Relaxed structures from a DFT study of Y in place of Al at the 180° domain wall on (10-10) in wurtzite AlN

They can include metastable forms and reference structures, such as a clean host or a free molecule. Learned potentials proposed many of the starting structures, and made any amorphous part.

The defect with the wall at one place (Al107N108Y), relaxed in r2SCAN+rVV10:
216
Lattice="9.9454 0 0 0 9.3111 0 -0.0006 1.5534 24.2525" pbc="T T T"
N 2.712 2.241 0.946
N 2.711 8.45 0.946
Al 4.631 2.241 0.952
N 7.683 2.242 0.951
Al 9.602 2.241 0.959
N 2.712 5.346 0.951
Al 4.632 5.346 0.957
N 7.68 5.346 0.96
Al 9.599 5.346 0.975
Al 4.631 8.45 0.953
N 7.683 8.449 0.952
Al 9.602 8.45 0.96
N 0.242 0.69 1.822
Al 2.129 0.69 1.807
N 5.214 0.69 1.818
Al 7.1 0.69 1.809
N 0.243 3.79 1.826
Al 2.129 3.793 1.808
N 5.213 3.792 1.82
Al 7.099 3.792 1.812
N 0.243 6.901 1.826
Al 2.129 6.898 1.808
N 5.213 6.899 1.82
Al 7.099 6.899 1.812
N 2.721 0.691 3.604
Al 4.616 0.691 3.611
N 7.693 0.691 3.606
Al 9.589 0.691 3.613
N 2.721 3.793 3.605
Al 4.616 3.793 3.613
N 7.693 3.793 3.608
Al 9.589 3.792 3.616
N 2.721 6.898 3.605
Al 4.616 6.898 3.613
N 7.693 6.898 3.608
Al 9.589 6.899 3.616
N 0.235 2.241 4.499
Al 2.13 2.242 4.491
N 5.207 2.241 4.498
Al 7.102 2.241 4.493
N 0.234 5.345 4.496
Al 2.13 5.345 4.489
N 5.207 5.345 4.496
Al 7.102 5.345 4.491
N 0.235 8.451 4.497
Al 2.13 8.451 4.489
N 5.207 8.45 4.497
Al 7.102 8.451 4.491
N 2.729 2.242 6.284
Al 4.615 2.242 6.295
N 7.701 2.242 6.286
Al 9.588 2.242 6.295
N 2.729 5.345 6.281
Al 4.615 5.345 6.293
N 7.7 5.345 6.284
Al 9.588 5.345 6.291
N 2.73 8.451 6.281
Al 4.615 8.451 6.293
N 7.7 8.451 6.284
Al 9.588 8.451 6.291
N 0.227 0.69 7.15
Al 2.145 0.69 7.147
Al 7.116 0.69 7.149
N 0.226 3.795 7.149
Al 2.145 3.794 7.147
Al 7.116 3.794 7.149
N 0.229 6.898 7.14
Al 2.148 6.898 7.142
Al 7.115 6.898 7.145
N 5.197 0.69 7.155
N 5.197 3.794 7.154
N 5.195 6.898 7.15
Al 0.322 0.689 9.024
N 2.242 0.69 9.024
Al 5.295 0.69 9.031
N 7.213 0.69 9.025
Al 0.322 3.796 9.023
N 2.242 3.795 9.024
Al 5.295 3.794 9.031
N 7.213 3.795 9.025
Al 0.324 6.898 9.01
N 2.244 6.898 9.018
Al 5.295 6.898 9.026
N 7.211 6.898 9.018
Al 2.824 2.243 9.884
N 4.711 2.243 9.897
Al 7.796 2.243 9.883
N 9.682 2.243 9.88
Al 2.826 5.348 9.882
N 4.711 5.348 9.894
Al 7.795 5.35 9.879
N 9.683 5.354 9.875
Al 2.826 8.448 9.882
N 4.711 8.448 9.894
Al 7.796 8.446 9.879
N 9.683 8.441 9.876
Al 0.333 2.243 11.669
N 2.229 2.243 11.681
Al 5.311 2.243 11.69
N 7.207 2.243 11.684
Al 5.309 5.35 11.685
Al 0.342 5.364 11.66
N 2.236 5.352 11.68
N 7.201 5.353 11.674
Al 0.342 8.433 11.66
N 2.236 8.444 11.68
Al 5.309 8.447 11.686
N 7.201 8.444 11.674
N 9.692 3.821 12.516
N 9.692 9.975 12.516
Al 2.819 3.796 12.569
N 4.714 3.797 12.572
Al 7.795 3.804 12.562
Al 2.822 6.898 12.582
N 4.72 6.898 12.585
Al 7.791 6.898 12.575
N 9.692 6.898 12.577
Al 2.819 10 12.569
N 4.714 9.999 12.572
Al 7.795 9.992 12.562
Al 0.332 3.814 14.293
N 7.191 3.825 14.349
Al 0.332 9.983 14.293
N 7.191 9.972 14.349
N 2.238 3.789 14.371
Al 5.312 3.814 14.359
Al 0.334 6.898 14.374
N 2.229 6.898 14.377
Al 5.31 6.898 14.376
N 7.211 6.898 14.371
N 2.238 10.008 14.371
Al 5.312 9.983 14.359
N 9.597 2.243 14.983
Al 2.896 2.243 15.249
Al 7.744 2.243 15.195
N 4.787 2.243 15.252
Al 2.815 5.345 15.274
N 4.711 5.35 15.274
Al 7.796 5.348 15.271
N 9.702 5.335 15.278
N 4.711 8.447 15.274
Al 7.796 8.448 15.271
Al 2.815 8.452 15.274
N 9.702 8.462 15.278
Y 0.272 2.243 17.053
N 2.475 2.243 17.068
Al 5.33 2.243 17.07
N 7.29 2.243 17.064
N 2.241 5.339 17.075
Al 0.336 5.388 17.091
Al 5.312 5.364 17.064
N 7.192 5.369 17.055
Al 0.336 8.409 17.091
Al 5.312 8.433 17.064
N 7.192 8.428 17.055
N 2.241 8.458 17.075
Al 2.898 3.811 17.982
N 4.788 3.811 17.983
Al 7.747 3.85 18.007
Al 2.82 6.899 17.976
N 4.712 6.899 17.977
Al 7.803 6.899 17.971
N 9.696 6.899 17.986
Al 7.747 9.947 18.007
Al 2.898 9.986 17.982
N 4.788 9.986 17.984
N 9.602 4.009 18.113
N 9.602 9.788 18.113
Al 0.332 3.842 19.826
N 2.24 3.8 19.762
Al 5.312 3.799 19.793
N 7.194 3.799 19.804
Al 0.328 6.899 19.788
N 2.229 6.899 19.769
Al 5.31 6.899 19.77
N 7.212 6.899 19.767
Al 0.332 9.955 19.826
N 2.24 9.998 19.762
Al 5.312 9.998 19.793
N 7.194 9.999 19.804
Al 2.82 2.243 20.658
N 4.713 2.243 20.669
Al 7.802 2.243 20.668
N 9.703 2.243 20.667
Al 2.825 5.352 20.666
N 4.718 5.353 20.672
Al 7.803 5.353 20.678
N 9.694 5.373 20.725
Al 2.825 8.445 20.666
N 4.718 8.444 20.672
Al 7.803 8.444 20.678
N 9.694 8.425 20.726
Al 0.339 2.243 22.474
N 2.226 2.243 22.453
Al 5.313 2.243 22.466
N 7.202 2.243 22.461
N 2.231 5.348 22.461
Al 5.311 5.35 22.471
Al 0.344 5.357 22.501
N 7.197 5.351 22.468
Al 0.344 8.441 22.501
N 2.231 8.45 22.461
Al 5.311 8.448 22.471
N 7.197 8.446 22.468
Al 2.812 3.794 23.322
N 4.731 3.795 23.328
Al 7.783 3.796 23.327
N 9.704 3.793 23.337
Al 2.815 6.899 23.328
N 4.73 6.899 23.334
Al 7.785 6.899 23.337
Al 2.812 10.004 23.322
N 4.731 10.003 23.328
Al 7.783 10.002 23.327
N 9.704 10.004 23.338
N 9.705 6.899 23.364

The defect with the wall at one place (Al107N108Y), relaxed in r2SCAN+rVV10:
216
Lattice="9.9454 0 0 0 9.3111 0 -0.0006 1.5534 24.2525" pbc="T T T"
N 2.729 2.241 0.927
Al 4.646 2.241 0.934
N 7.697 2.241 0.926
Al 9.616 2.241 0.919
N 2.727 5.344 0.933
Al 4.645 5.345 0.939
N 7.698 5.344 0.933
Al 9.618 5.343 0.932
N 2.727 8.449 0.933
Al 4.645 8.449 0.939
N 7.698 8.449 0.932
Al 9.619 8.45 0.931
N 0.258 0.698 1.784
Al 2.145 0.693 1.787
N 5.229 0.691 1.802
Al 7.115 0.691 1.79
N 0.257 3.785 1.784
Al 2.145 3.789 1.787
N 5.229 3.791 1.802
Al 7.114 3.791 1.79
N 0.258 6.897 1.788
Al 2.144 6.897 1.791
N 5.229 6.897 1.805
Al 7.117 6.897 1.792
N 2.739 0.696 3.582
Al 4.631 0.693 3.594
N 7.704 0.695 3.588
Al 9.598 0.707 3.568
N 2.739 3.787 3.582
Al 4.631 3.79 3.594
N 7.704 3.787 3.588
Al 9.598 3.776 3.568
N 2.733 6.897 3.592
Al 4.629 6.897 3.598
N 7.711 6.897 3.59
Al 9.607 6.897 3.577
N 0.248 5.319 4.424
N 0.248 8.475 4.424
N 0.248 2.241 4.486
Al 2.149 2.241 4.483
N 5.221 2.241 4.493
Al 7.118 2.241 4.49
Al 2.145 5.335 4.47
N 5.226 5.342 4.481
Al 7.121 5.343 4.478
Al 2.145 8.458 4.47
N 5.226 8.452 4.481
Al 7.121 8.45 4.478
Al 9.608 5.326 6.201
Al 9.608 8.468 6.201
N 2.729 2.241 6.279
Al 4.63 2.241 6.285
N 7.711 2.241 6.285
Al 9.606 2.241 6.282
N 2.749 5.315 6.258
Al 4.628 5.326 6.268
N 7.702 5.351 6.279
N 7.702 8.443 6.279
N 2.749 8.479 6.258
Al 4.628 8.468 6.268
N 0.343 6.897 6.892
Al 2.196 6.897 7.103
N 0.237 0.678 7.186
Al 2.144 0.691 7.18
N 5.229 0.693 7.183
Al 7.124 0.688 7.183
N 0.238 3.805 7.186
Al 2.144 3.791 7.18
N 5.229 3.79 7.183
Al 7.124 3.795 7.182
N 5.152 6.897 7.16
Al 7.044 6.897 7.157
N 2.748 0.713 8.964
Al 4.628 0.707 8.972
N 7.698 0.682 8.983
Al 9.604 0.732 9
N 2.748 3.771 8.964
Al 4.628 3.776 8.972
N 7.698 3.801 8.983
Al 9.603 3.752 9
N 2.649 6.897 8.973
Al 4.609 6.897 8.978
N 7.465 6.897 8.976
Y 9.667 6.897 8.961
N 0.243 2.242 9.895
Al 2.136 2.242 9.879
N 5.227 2.242 9.885
Al 7.12 2.242 9.885
Al 2.192 5.29 9.916
N 5.151 5.329 9.892
Al 7.042 5.329 9.89
Al 2.192 8.504 9.916
N 5.151 8.465 9.892
Al 7.042 8.465 9.89
N 0.337 5.131 10.021
N 0.337 8.663 10.021
N 2.728 2.242 11.675
Al 4.63 2.242 11.678
N 7.71 2.242 11.677
Al 9.612 2.242 11.696
N 2.746 5.342 11.712
Al 4.627 5.341 11.701
N 7.699 5.341 11.67
Al 9.608 5.298 11.734
N 2.746 8.453 11.712
Al 4.627 8.453 11.701
N 7.699 8.454 11.67
Al 9.608 8.497 11.734
N 0.245 3.768 12.634
Al 2.137 3.787 12.586
N 5.222 3.787 12.581
Al 7.114 3.788 12.574
N 0.237 6.897 12.575
Al 2.137 6.897 12.576
N 5.227 6.897 12.577
Al 7.119 6.897 12.566
N 0.245 10.027 12.634
Al 2.137 10.008 12.586
N 5.222 10.008 12.581
Al 7.114 10.006 12.574
N 2.742 3.79 14.376
Al 4.628 3.791 14.379
N 7.709 3.793 14.37
Al 9.596 3.784 14.409
N 2.738 6.897 14.37
Al 4.627 6.897 14.375
N 7.713 6.897 14.361
Al 9.6 6.897 14.382
N 2.742 10.006 14.376
Al 4.628 10.004 14.379
N 7.709 10.002 14.369
Al 9.596 10.011 14.409
Al 2.155 2.242 15.246
N 5.209 2.242 15.243
Al 7.124 2.242 15.236
N 0.236 5.348 15.246
Al 2.156 5.345 15.236
N 5.209 5.346 15.236
Al 7.127 5.347 15.23
N 0.236 8.447 15.246
N 5.209 8.449 15.236
Al 7.127 8.448 15.23
Al 2.156 8.45 15.235
N 0.234 2.242 15.272
Al 0.341 2.242 17.136
N 2.26 2.242 17.121
Al 5.308 2.242 17.118
N 7.228 2.242 17.112
Al 0.338 5.347 17.121
N 2.257 5.346 17.112
Al 5.309 5.346 17.114
N 7.228 5.346 17.107
Al 0.338 8.448 17.12
N 2.257 8.45 17.112
Al 5.309 8.449 17.113
N 7.228 8.449 17.107
Al 2.841 3.796 17.973
N 4.727 3.796 17.981
Al 7.811 3.795 17.969
N 9.697 3.797 17.986
Al 2.839 6.898 17.97
N 4.726 6.898 17.979
Al 7.811 6.898 17.967
N 9.697 6.898 17.983
Al 2.841 10 17.973
N 4.727 10 17.981
Al 7.811 10 17.969
N 9.697 9.998 17.986
Al 0.351 3.796 19.776
N 2.247 3.795 19.769
Al 5.324 3.795 19.773
N 7.219 3.795 19.766
Al 0.351 6.899 19.774
N 2.247 6.898 19.767
Al 5.324 6.898 19.772
N 7.219 6.898 19.764
Al 0.351 9.999 19.776
N 2.247 10 19.769
Al 5.324 10.001 19.773
N 7.219 10.001 19.766
Al 7.81 2.242 20.649
Al 7.81 5.347 20.65
Al 2.837 2.242 20.651
N 4.732 2.242 20.657
N 9.705 2.242 20.656
Al 2.838 5.347 20.652
N 4.732 5.347 20.657
N 9.705 5.348 20.658
Al 2.838 8.449 20.653
N 4.733 8.449 20.659
Al 7.81 8.449 20.651
N 9.705 8.449 20.66
N 2.239 2.242 22.444
N 7.21 2.241 22.442
N 2.239 5.347 22.445
N 7.21 5.348 22.442
N 2.239 8.45 22.446
N 7.211 8.45 22.444
Al 0.352 2.242 22.451
Al 5.325 2.241 22.453
Al 0.352 5.348 22.452
Al 5.325 5.347 22.454
Al 0.352 8.45 22.455
Al 5.325 8.45 22.456
Al 2.825 3.794 23.305
N 4.744 3.794 23.311
Al 7.792 3.794 23.302
N 9.71 3.794 23.301
Al 2.824 6.898 23.31
N 4.743 6.898 23.315
Al 7.795 6.898 23.308
N 9.713 6.897 23.311
Al 2.824 10.002 23.309
N 4.743 10.002 23.315
Al 7.795 10.002 23.307
N 9.713 10.002 23.31

The defect with the wall at one place (Al107N108Y), relaxed in r2SCAN+rVV10:
216
Lattice="9.9454 0 0 0 9.3111 0 -0.0006 1.5534 24.2525" pbc="T T T"
N 2.714 2.241 0.935
Al 4.633 2.241 0.94
N 7.686 2.241 0.936
Al 9.605 2.241 0.938
N 2.715 5.347 0.935
Al 4.633 5.347 0.94
N 7.686 5.347 0.936
Al 9.605 5.348 0.939
N 2.714 8.449 0.937
Al 4.633 8.449 0.942
N 7.686 8.449 0.938
Al 9.605 8.449 0.942
N 0.245 0.691 1.802
Al 2.132 0.691 1.795
N 5.217 0.691 1.806
Al 7.104 0.69 1.796
N 0.246 3.794 1.794
Al 2.132 3.794 1.791
N 5.217 3.794 1.802
Al 7.103 3.794 1.791
N 0.245 6.897 1.803
Al 2.131 6.897 1.795
N 5.217 6.897 1.806
Al 7.104 6.898 1.796
N 2.724 0.691 3.592
Al 4.62 0.691 3.599
N 7.697 0.691 3.593
Al 9.593 0.692 3.595
N 2.726 3.794 3.587
Al 4.62 3.794 3.594
N 7.696 3.794 3.586
Al 9.591 3.794 3.582
N 2.724 6.897 3.593
Al 4.62 6.898 3.599
N 7.697 6.897 3.594
Al 9.593 6.897 3.595
Al 2.134 2.246 4.474
N 5.211 2.244 4.482
Al 7.105 2.245 4.474
N 0.239 2.251 4.467
N 0.239 5.338 4.468
Al 2.134 5.342 4.475
N 5.211 5.344 4.482
Al 7.105 5.344 4.474
N 0.235 8.45 4.476
Al 2.13 8.45 4.475
N 5.215 8.45 4.482
Al 7.11 8.45 4.48
Al 4.619 2.25 6.278
N 7.703 2.247 6.267
N 2.736 2.253 6.269
Al 9.59 2.255 6.258
N 2.736 5.336 6.269
Al 4.619 5.339 6.279
N 7.703 5.342 6.267
Al 9.59 5.334 6.258
N 2.737 8.45 6.265
Al 4.619 8.45 6.276
N 7.704 8.45 6.281
Al 9.595 8.45 6.278
N 0.254 0.714 7.082
Al 2.164 0.695 7.124
N 5.189 0.694 7.136
Al 7.11 0.699 7.132
N 0.221 3.794 7.147
Al 2.143 3.794 7.144
Al 7.122 3.794 7.144
N 0.254 6.875 7.082
Al 2.164 6.894 7.124
N 5.189 6.895 7.136
Al 7.11 6.89 7.132
N 5.203 3.794 7.151
Al 0.307 0.713 8.94
Al 0.308 6.876 8.94
N 2.24 0.685 9.015
Al 5.29 0.711 9.014
N 7.187 0.724 9.008
Al 0.314 3.795 9.029
N 2.23 3.795 9.027
Al 5.294 3.795 9.029
N 7.219 3.795 9.023
N 2.24 6.904 9.015
Al 5.29 6.878 9.014
N 7.187 6.865 9.008
N 9.576 8.45 9.587
Al 7.738 8.45 9.809
Al 2.811 2.241 9.89
N 4.697 2.248 9.901
Al 7.792 2.245 9.894
N 9.688 2.23 9.906
Al 2.811 5.349 9.89
N 4.697 5.341 9.901
Al 7.792 5.344 9.894
N 9.688 5.359 9.906
Al 2.888 8.45 9.863
N 4.769 8.45 9.878
N 2.236 2.235 11.698
Al 0.335 2.283 11.721
Al 5.308 2.26 11.693
N 7.186 2.265 11.683
Al 0.335 5.306 11.721
Al 5.308 5.329 11.693
N 7.186 5.324 11.683
N 2.236 5.354 11.698
Y 0.265 8.45 11.664
N 2.465 8.45 11.69
Al 5.327 8.45 11.696
N 7.286 8.45 11.687
Al 2.813 3.795 12.599
N 4.707 3.795 12.601
Al 7.796 3.795 12.596
N 9.691 3.795 12.61
Al 7.742 6.845 12.63
Al 2.889 6.884 12.604
N 4.781 6.884 12.606
Al 2.889 10.017 12.604
N 4.781 10.017 12.606
Al 7.742 10.056 12.63
N 9.6 0.899 12.734
N 9.6 6.69 12.734
Al 0.325 3.795 14.41
N 2.225 3.795 14.393
Al 5.306 3.795 14.393
N 7.207 3.795 14.392
Al 0.33 6.853 14.447
N 2.236 6.894 14.386
Al 5.308 6.895 14.415
N 7.189 6.896 14.427
Al 0.33 10.048 14.447
N 2.236 10.007 14.386
Al 5.308 10.006 14.415
N 7.189 10.005 14.427
Al 2.818 2.249 15.295
N 4.713 2.249 15.296
Al 7.795 2.249 15.306
N 9.69 2.268 15.347
Al 2.818 5.342 15.295
N 4.713 5.341 15.296
Al 7.795 5.341 15.306
N 9.69 5.322 15.347
Al 2.813 8.451 15.288
N 4.708 8.451 15.293
Al 7.795 8.451 15.297
N 9.698 8.45 15.291
N 2.234 2.245 17.089
Al 5.305 2.246 17.087
N 7.2 2.247 17.094
Al 0.337 2.253 17.116
Al 0.337 5.337 17.116
N 2.234 5.346 17.089
Al 5.305 5.345 17.087
N 7.2 5.343 17.094
Al 0.333 8.451 17.091
N 2.23 8.451 17.081
Al 5.307 8.451 17.083
N 7.206 8.451 17.088
Al 2.824 3.795 17.984
N 4.718 3.795 17.983
Al 7.793 3.795 17.989
N 9.689 3.795 18.01
Al 2.822 6.9 17.977
N 4.718 6.9 17.977
Al 7.793 6.898 17.981
N 9.691 6.9 17.986
Al 2.822 10.002 17.977
N 4.718 10.002 17.977
Al 7.793 10.004 17.981
N 9.691 10.001 17.986
Al 0.335 3.795 19.789
N 2.234 3.795 19.774
Al 5.306 3.795 19.774
N 7.203 3.795 19.778
Al 0.334 6.901 19.776
N 2.233 6.9 19.769
Al 5.307 6.899 19.77
N 7.205 6.899 19.771
Al 0.334 10.001 19.776
N 2.233 10.002 19.769
Al 5.307 10.003 19.769
N 7.205 10.003 19.771
Al 2.826 2.242 20.658
N 4.719 2.242 20.662
Al 7.797 2.242 20.66
N 9.692 2.24 20.669
Al 2.826 5.348 20.658
N 4.719 5.348 20.662
Al 7.797 5.348 20.66
N 9.692 5.35 20.669
Al 2.826 8.451 20.656
N 4.719 8.451 20.661
Al 7.797 8.451 20.658
N 9.691 8.451 20.666
N 2.227 2.243 22.449
N 2.227 5.348 22.45
N 2.227 8.451 22.448
N 7.198 8.452 22.449
Al 0.34 2.242 22.462
Al 5.312 2.243 22.458
N 7.198 2.243 22.451
Al 0.34 5.349 22.462
Al 5.312 5.348 22.458
N 7.198 5.348 22.451
Al 0.339 8.451 22.46
Al 5.312 8.451 22.457
Al 2.811 3.795 23.312
N 4.73 3.795 23.316
Al 7.783 3.795 23.312
N 9.702 3.795 23.317
Al 2.812 6.9 23.312
N 4.73 6.9 23.317
Al 7.783 6.9 23.313
N 9.702 6.901 23.318
Al 2.811 10.002 23.314
N 4.73 10.002 23.318
Al 7.783 10.002 23.314
N 9.702 10.002 23.32

The defect with the wall at one place (Al107N108Y), relaxed in r2SCAN+rVV10:
216
Lattice="9.9454 0 0 0 9.3111 0 -0.0006 1.5534 24.2525" pbc="T T T"
N 2.716 2.241 0.934
Al 4.635 2.241 0.94
N 7.688 2.241 0.936
Al 9.607 2.241 0.936
N 2.717 5.347 0.935
Al 4.635 5.346 0.94
N 7.688 5.347 0.936
Al 9.607 5.347 0.936
N 2.716 8.449 0.937
Al 4.635 8.449 0.942
N 7.688 8.449 0.939
Al 9.607 8.449 0.94
N 0.248 0.691 1.799
Al 2.135 0.69 1.795
N 5.22 0.69 1.806
Al 7.107 0.69 1.797
N 0.249 3.794 1.79
Al 2.135 3.794 1.79
N 5.22 3.794 1.803
Al 7.105 3.794 1.792
N 0.248 6.897 1.8
Al 2.135 6.897 1.795
N 5.22 6.897 1.806
Al 7.107 6.897 1.797
N 2.731 0.691 3.59
Al 4.624 0.69 3.598
N 7.702 0.691 3.593
Al 9.598 0.692 3.59
N 2.732 3.794 3.584
Al 4.624 3.794 3.596
N 7.7 3.794 3.587
Al 9.594 3.794 3.575
N 2.731 6.897 3.591
Al 4.624 6.897 3.599
N 7.702 6.897 3.593
Al 9.598 6.896 3.59
Al 2.144 2.246 4.476
N 5.217 2.243 4.484
Al 7.113 2.244 4.48
N 0.246 2.252 4.461
N 0.246 5.336 4.462
Al 2.144 5.342 4.476
N 5.217 5.345 4.485
Al 7.113 5.344 4.48
N 0.247 8.45 4.467
Al 2.143 8.45 4.478
N 5.219 8.45 4.486
Al 7.118 8.45 4.484
Al 9.6 2.262 6.245
Al 9.6 5.326 6.245
N 2.738 2.25 6.267
Al 4.633 2.244 6.278
N 7.702 2.248 6.272
N 2.738 5.338 6.267
Al 4.633 5.344 6.278
N 7.702 5.34 6.272
N 2.735 8.45 6.272
Al 4.633 8.45 6.278
N 7.712 8.45 6.277
Al 9.613 8.45 6.257
N 0.253 0.722 7.098
Al 2.146 0.699 7.149
N 0.253 6.867 7.098
Al 2.146 6.89 7.149
N 5.226 0.69 7.169
Al 7.117 0.693 7.159
N 0.244 3.794 7.171
Al 2.142 3.794 7.165
N 5.219 3.794 7.177
Al 7.113 3.794 7.171
N 5.226 6.898 7.169
Al 7.117 6.895 7.159
N 2.765 0.709 8.937
Al 9.611 0.72 8.874
N 2.765 6.88 8.937
Al 9.611 6.869 8.874
Al 4.643 0.696 8.968
N 7.718 0.699 8.958
N 2.729 3.794 8.964
Al 4.617 3.794 8.97
N 7.714 3.794 8.968
Al 9.602 3.794 8.976
Al 4.643 6.893 8.968
N 7.719 6.889 8.958
N 0.317 8.45 9.531
N 0.234 2.229 9.845
Al 2.16 2.236 9.833
N 5.201 2.247 9.838
Al 7.122 2.247 9.84
N 5.201 5.342 9.838
Al 7.122 5.342 9.84
N 0.235 5.36 9.845
Al 2.16 5.353 9.833
Al 2.199 8.45 9.768
N 5.238 8.45 9.847
Al 7.141 8.45 9.82
N 2.36 8.45 11.648
N 2.253 2.241 11.715
Al 0.331 2.288 11.742
Al 5.28 2.257 11.719
N 7.181 2.267 11.717
Al 0.331 5.301 11.742
N 2.253 5.348 11.715
Al 5.28 5.333 11.719
N 7.181 5.322 11.717
Y 0.081 8.45 11.675
Al 5.309 8.45 11.725
N 7.326 8.45 11.731
Al 2.816 3.795 12.596
N 4.696 3.795 12.606
Al 7.798 3.795 12.594
N 9.682 3.795 12.609
Al 2.846 6.905 12.573
N 4.744 6.896 12.604
Al 2.846 9.995 12.573
N 4.744 10.005 12.604
Al 7.732 6.818 12.657
Al 7.732 10.082 12.657
N 9.583 0.933 12.756
N 9.583 6.657 12.756
Al 0.316 3.795 14.415
N 2.214 3.795 14.391
Al 5.302 3.795 14.399
N 7.201 3.795 14.396
N 2.227 6.897 14.379
Al 5.284 6.896 14.419
N 7.166 6.893 14.439
N 2.227 10.004 14.379
Al 5.284 10.005 14.418
N 7.166 10.008 14.439
Al 0.326 6.85 14.455
Al 0.326 10.051 14.455
Al 2.806 2.248 15.289
N 4.701 2.251 15.296
Al 7.785 2.251 15.314
Al 2.806 5.342 15.289
N 4.701 5.339 15.296
Al 7.785 5.339 15.314
Al 2.799 8.45 15.285
N 4.693 8.45 15.297
Al 7.778 8.45 15.302
N 9.683 8.45 15.289
N 9.68 2.269 15.354
N 9.68 5.32 15.354
N 2.226 2.244 17.087
Al 5.295 2.245 17.089
N 7.19 2.248 17.1
Al 0.329 2.254 17.12
Al 0.329 5.336 17.121
N 2.226 5.346 17.087
Al 5.295 5.345 17.089
N 7.19 5.342 17.1
Al 0.322 8.45 17.091
N 2.218 8.45 17.08
Al 5.297 8.45 17.086
N 7.196 8.45 17.093
Al 2.817 3.795 17.982
N 4.71 3.795 17.984
Al 7.785 3.795 17.994
N 9.682 3.795 18.015
Al 2.813 6.9 17.976
N 4.71 6.899 17.979
Al 7.785 6.897 17.984
N 9.682 6.9 17.988
Al 2.813 10.001 17.976
N 4.71 10.002 17.978
Al 7.785 10.004 17.984
N 9.682 10.001 17.988
Al 0.331 3.795 19.792
N 2.228 3.795 19.774
Al 5.301 3.795 19.775
N 7.197 3.795 19.781
Al 0.329 6.901 19.777
N 2.227 6.899 19.769
Al 5.301 6.899 19.77
N 7.199 6.899 19.774
Al 0.329 10.001 19.776
N 2.227 10.002 19.768
Al 5.301 10.002 19.77
N 7.199 10.003 19.774
Al 2.821 2.242 20.658
N 4.715 2.242 20.663
Al 7.793 2.242 20.662
N 9.688 2.24 20.67
Al 2.821 5.348 20.658
N 4.715 5.348 20.663
Al 7.793 5.348 20.662
N 9.688 5.35 20.67
Al 2.821 8.451 20.656
N 4.715 8.451 20.661
Al 7.793 8.451 20.659
N 9.687 8.451 20.666
N 2.225 2.242 22.45
N 2.225 5.348 22.45
N 2.225 8.451 22.448
Al 0.338 2.241 22.462
Al 5.31 2.243 22.458
N 7.196 2.242 22.452
Al 0.338 5.349 22.462
Al 5.31 5.348 22.458
N 7.196 5.348 22.452
Al 0.338 8.451 22.459
Al 5.31 8.451 22.457
N 7.196 8.451 22.45
Al 2.811 3.795 23.312
N 4.729 3.795 23.317
Al 7.781 3.795 23.313
N 9.7 3.795 23.315
Al 2.811 6.9 23.312
N 4.729 6.9 23.317
Al 7.781 6.9 23.314
N 9.7 6.901 23.316
Al 2.811 10.002 23.314
N 4.729 10.002 23.318
Al 7.782 10.002 23.315
N 9.701 10.001 23.319
